Relaxed crystal structures

Cu2ZnSnSe3S (P1), relaxed in r2SCAN:
{"group": "P1", "cell": {"a": 5.625, "b": 5.627, "c": 6.872, "alpha": 114.05, "beta": 113.9, "gamma": 90.16}, "sites": [["Cu", "1a", 0, 0, 0], ["Cu", "1a", 0.2953, 0.7635, 0.5282], ["Zn", "1a", 0.5277, 0.4827, 0.0084], ["Sn", "1a", 0.7702, 0.2402, 0.5157], ["Se", "1a", 0.1623, 0.6411, 0.7755], ["Se", "1a", 0.3739, 0.373, 0.2542], ["Se", "1a", 0.9134, 0.8537, 0.2547], ["S", "1a", 0.6448, 0.1129, 0.7714]]}
